Relaxed structures from a DFT study of interstitial F in amorphous Ga-Zn oxide (Ga:Zn = 5:1)

They can include metastable forms and reference structures, such as a clean host or a free molecule. Learned potentials proposed many of the starting structures, and made any amorphous part.

A periodic cell (FGa60O102Zn12, charge -1), relaxed in r2SCAN:
175
Lattice="12.8622 0 0 0 12.8622 0 0 0 12.8622" pbc="T T T"
Ga 4.399 1.585 0.055
O 9.606 8.222 0.095
O 10.575 0.943 0.174
O 2.651 2.147 0.159
Ga 9.309 4.24 0.179
O 12.282 6.535 0.151
O 7.568 0.842 0.351
O 6.711 8.26 0.426
O 2.131 5.717 0.464
Ga 2.536 9.884 0.502
O 7.974 5.504 0.609
O 4.94 5.944 0.607
O 1.094 8.732 0.835
Ga 8.217 7.249 0.915
O 3.848 8.66 1.013
Ga 9.889 9.874 0.956
O 5.732 11.018 0.972
O 0.435 0.339 1.112
O 2.826 11.545 1.262
O 8.976 2.889 1.503
O 0.437 3.874 1.492
O 10.553 4.865 1.643
Ga 3.535 5.509 1.646
Ga 11.55 0.684 1.704
Ga 12.293 5.443 1.732
Ga 6.69 9.642 1.729
O 8.361 10.458 1.807
O 4.644 1.052 1.853
Ga 7.578 1.753 1.96
Zn 4.586 11.99 2.18
O 10.998 9.273 2.307
O 3.385 3.796 2.45
Zn 12.78 8.431 2.362
O 10.805 12.07 2.413
Ga 1.621 12.459 2.404
O 6.394 3.049 2.613
Ga 1.573 3.198 2.734
O 8.428 7.781 2.652
Ga 10.194 3.429 2.828
O 0.597 10.982 2.86
O 11.36 1.981 3.036
Ga 4.66 2.511 2.964
O 0.154 6.566 3.031
Zn 4.071 8.313 2.962
Zn 8.996 11.818 3.09
O 7.725 0.394 3.23
O 1.785 1.457 3.222
O 5.976 5.899 3.233
O 3.321 6.454 3.249
O 5.923 8.836 3.19
Ga 11.706 10.86 3.57
Ga 7.113 4.429 3.741
Ga 9.59 8.733 3.815
F 8.593 3.172 4.004
Ga 6.986 7.403 4.019
O 5.319 11.756 4.018
O 2.556 12.063 4.09
O 3.208 9.529 4.187
O 1.127 4.227 4.255
O 10.84 4.402 4.311
O 12.74 9.224 4.304
O 9.988 10.518 4.32
Ga 1.923 5.924 4.396
Ga 1.526 10.238 4.376
O 8.147 5.769 4.489
Ga 2.753 0.883 4.742
O 4.267 1.914 4.714
Ga 4.827 5.677 4.736
O 10.634 7.42 4.678
Ga 6.757 12.651 4.694
Zn 11.336 1.278 4.88
O 5.81 4.075 5.037
O 8.115 8.556 5.029
O 12.132 12.319 4.984
Ga 9.838 5.795 5.057
Ga 12.438 7.55 5.146
Ga 4.403 10.594 5.121
Ga 12.401 4.207 5.251
O 1.446 7.387 5.337
O 5.576 7.137 5.534
O 9.673 0.707 5.633
O 3.276 5.283 5.671
O 7.803 11.487 5.674
O 6.565 1.069 6.041
Zn 9.89 11.673 5.976
Ga 5.531 2.628 6.074
O 12.369 2.596 6.114
O 12.389 5.785 6.122
Ga 7.346 9.769 6.135
O 5.533 9.631 6.244
O 1.258 10.632 6.242
O 1.733 0.927 6.271
Ga 0.523 12.359 6.303
Ga 8.347 1.337 6.705
O 3.796 11.527 6.653
O 7.946 3.092 6.916
O 9.951 5.532 6.901
Ga 4.823 7.945 7.034
O 3.089 8.647 7.022
O 12.458 8.049 7.108
O 10.668 10.326 7.089
Ga 0.957 2.33 7.223
Ga 1.505 7.696 7.214
Ga 3.391 4.97 7.51
O 4.728 3.317 7.573
Ga 2.575 10.323 7.644
Ga 11.41 6.528 7.681
Zn 12.469 10.107 7.685
Ga 9.041 4.206 7.755
O 7.864 9.199 7.824
O 2.069 3.651 7.907
O 12.834 12.141 8.01
O 4.698 6.211 8.104
Ga 4.926 11.763 8.124
O 1.978 6.264 8.24
Ga 9.633 9.415 8.235
O 8.853 0.482 8.288
O 10.089 7.664 8.626
O 4.537 0.543 8.744
O 1.181 9.388 8.707
O 6.562 11.259 8.69
O 5.109 8.614 8.826
O 0.713 1.754 8.956
O 10.125 3.28 8.961
O 8.13 5.276 8.989
Ga 4.867 2.3 9.112
O 12.112 5.681 9.177
O 3.537 10.886 9.176
Ga 9.815 1.533 9.431
Ga 6.683 9.488 9.373
Zn 8.111 12.045 9.583
Ga 0.124 0.013 9.707
Ga 1.855 3 9.734
Ga 8.774 6.898 9.701
O 9.517 10.494 9.743
Ga 0.988 6.002 9.758
Ga 5.385 6.862 9.775
O 6.545 2.522 9.853
Ga 7.109 4.271 10.123
O 7.223 7.781 10.077
Zn 3.43 0.151 10.336
O 11.34 0.854 10.267
O 3.465 2.375 10.292
Zn 10.868 4.647 10.251
Ga 3.957 9.476 10.419
O 12.57 11.089 10.441
Ga 0.739 9.415 10.556
O 1.467 4.511 10.695
O 5.816 5.352 10.755
O 1.611 0.024 10.933
O 8.79 1.16 10.942
O 1.149 7.47 10.892
Ga 10.902 10.51 10.938
O 9.89 6.239 11.046
O 5.593 10.116 10.985
O 4.303 7.703 11.106
O 11.762 8.856 11.203
O 2.392 9.848 11.477
O 7.702 11.736 11.485
Ga 7.223 2.014 11.687
O 8.014 3.724 11.667
O 4.77 0.106 11.82
Ga 11.386 2.01 11.78
O 0.299 2.349 11.842
O 10.723 3.701 11.9
Ga 10.967 7.394 11.993
Ga 5.989 11.556 12.09
Ga 9.035 12.752 12.387
Ga 1.338 0.98 12.475
O 10.201 11.163 12.522
O 5.726 2.793 12.588
Zn 1.432 3.897 12.595
Zn 6.235 4.718 12.738
Ga 1.191 7.158 12.715
Ga 5.007 7.672 12.814

A periodic cell (FGa60O102Zn12, charge -1), relaxed in HSE06:
175
Lattice="12.8622 0 0 0 12.8622 0 0 0 12.8622" pbc="T T T"
Ga 4.385 1.587 0.058
O 2.641 2.149 0.148
O 12.273 6.545 0.132
O 9.611 8.233 0.09
O 10.572 0.944 0.184
Ga 9.29 4.239 0.182
O 7.566 0.853 0.363
O 2.153 5.717 0.383
O 6.717 8.271 0.418
Ga 2.54 9.884 0.492
O 7.973 5.522 0.596
O 4.96 5.964 0.643
O 1.107 8.722 0.803
Ga 8.223 7.261 0.898
O 3.866 8.693 1.006
Ga 9.867 9.886 0.953
O 5.743 11.027 0.975
O 0.439 0.337 1.122
O 2.818 11.536 1.269
O 8.951 2.897 1.517
O 0.442 3.949 1.514
O 10.533 4.844 1.62
Ga 3.513 5.524 1.62
Ga 11.553 0.675 1.704
Ga 12.238 5.479 1.728
Ga 6.679 9.637 1.728
O 8.348 10.452 1.818
O 4.627 1.058 1.855
Ga 7.575 1.744 1.977
Zn 4.583 11.99 2.181
Zn 12.761 8.48 2.297
O 10.981 9.303 2.297
O 3.386 3.811 2.435
O 10.807 12.075 2.426
Ga 1.625 12.46 2.407
O 8.435 7.787 2.635
O 6.391 3.033 2.654
Ga 1.579 3.232 2.724
Ga 10.203 3.417 2.815
Ga 4.643 2.519 2.947
O 0.598 10.993 2.876
O 11.36 1.973 3.028
O 12.822 6.642 3.032
Zn 4.048 8.303 2.967
O 3.204 6.52 3.132
Zn 9 11.805 3.093
O 7.725 0.385 3.241
O 1.782 1.493 3.212
O 5.917 8.791 3.17
O 5.938 5.863 3.36
Ga 11.708 10.861 3.575
Ga 7.15 4.39 3.755
Ga 9.598 8.729 3.816
F 8.629 3.144 4.018
Ga 7.011 7.398 3.986
O 5.314 11.761 4.032
O 2.563 12.098 4.082
O 3.207 9.551 4.19
O 1.177 4.263 4.258
O 10.867 4.406 4.277
O 12.766 9.195 4.277
O 10.003 10.509 4.324
O 8.189 5.759 4.417
Ga 1.517 10.223 4.374
Ga 2.119 5.862 4.457
Ga 2.737 0.92 4.727
O 4.259 1.953 4.713
O 10.617 7.432 4.705
Ga 6.765 12.633 4.7
Zn 11.334 1.269 4.881
Ga 5.06 5.614 4.996
Ga 9.861 5.788 5.042
Ga 12.478 7.439 4.959
O 8.105 8.563 5.002
O 12.145 12.318 4.99
Ga 4.375 10.625 5.136
O 5.988 4.027 5.174
Ga 12.428 4.213 5.216
O 1.478 7.306 5.301
O 9.678 0.69 5.652
O 3.41 5.245 5.702
O 5.693 7.148 5.671
O 7.804 11.458 5.659
Zn 9.886 11.654 5.976
O 6.572 1.034 6.061
Ga 5.521 2.564 6.102
O 12.391 2.611 6.084
O 12.372 5.788 6.075
Ga 7.323 9.748 6.122
O 5.51 9.648 6.24
O 1.257 10.629 6.229
O 1.73 0.937 6.26
Ga 0.537 12.355 6.306
Ga 8.359 1.312 6.725
O 3.77 11.517 6.682
O 9.954 5.52 6.882
O 7.987 3.052 6.968
O 3.062 8.627 7.029
Ga 4.812 7.979 7.069
O 12.49 8.036 7.065
O 10.66 10.342 7.122
Ga 0.947 2.326 7.219
Ga 1.486 7.652 7.151
O 4.729 3.284 7.589
Ga 3.394 4.957 7.566
Ga 11.413 6.554 7.63
Zn 12.474 10.065 7.625
Ga 2.548 10.303 7.663
Ga 9.074 4.195 7.758
O 7.853 9.206 7.814
O 2.075 3.638 7.893
O 12.859 12.138 8.011
O 4.683 6.199 8.141
Ga 4.901 11.747 8.147
O 1.966 6.244 8.211
Ga 9.617 9.416 8.235
O 8.858 0.475 8.316
O 10.073 7.663 8.585
O 1.16 9.421 8.717
O 6.544 11.244 8.686
O 4.535 0.528 8.771
O 5.097 8.611 8.841
O 0.699 1.766 8.949
O 10.151 3.275 8.963
O 8.145 5.256 8.989
Ga 4.867 2.282 9.132
O 12.098 5.702 9.136
O 3.53 10.861 9.183
Ga 9.812 1.542 9.444
Ga 6.675 9.48 9.367
Zn 8.098 12.026 9.569
Ga 0.108 0.014 9.703
Ga 1.847 3.003 9.717
Ga 0.965 6.01 9.729
Ga 8.775 6.892 9.67
Ga 5.387 6.858 9.793
O 9.498 10.47 9.757
O 6.533 2.52 9.879
O 7.221 7.77 10.048
Ga 7.113 4.265 10.12
Zn 10.873 4.663 10.24
O 11.339 0.871 10.273
O 3.45 2.383 10.284
Zn 3.413 0.161 10.356
Ga 3.958 9.475 10.434
Ga 0.727 9.439 10.549
O 12.553 11.112 10.469
O 1.423 4.507 10.659
O 5.822 5.345 10.752
O 1.588 0.054 10.933
O 1.13 7.473 10.864
Ga 10.889 10.521 10.941
O 8.806 1.206 10.971
O 9.898 6.269 11.018
O 5.596 10.119 10.986
O 4.318 7.707 11.119
O 11.758 8.876 11.201
O 2.388 9.846 11.473
O 7.679 11.792 11.471
Ga 7.217 2.025 11.706
O 7.987 3.737 11.681
O 4.75 0.101 11.837
Ga 11.359 2.021 11.786
O 0.266 2.363 11.892
O 10.69 3.707 11.886
Ga 10.964 7.412 11.976
Ga 5.981 11.56 12.091
Ga 9.026 12.774 12.383
Ga 1.318 0.995 12.48
O 10.166 11.171 12.517
O 5.715 2.791 12.606
Zn 1.406 3.915 12.581
Zn 6.223 4.729 12.724
Ga 1.184 7.152 12.679
Ga 5.01 7.68 12.829
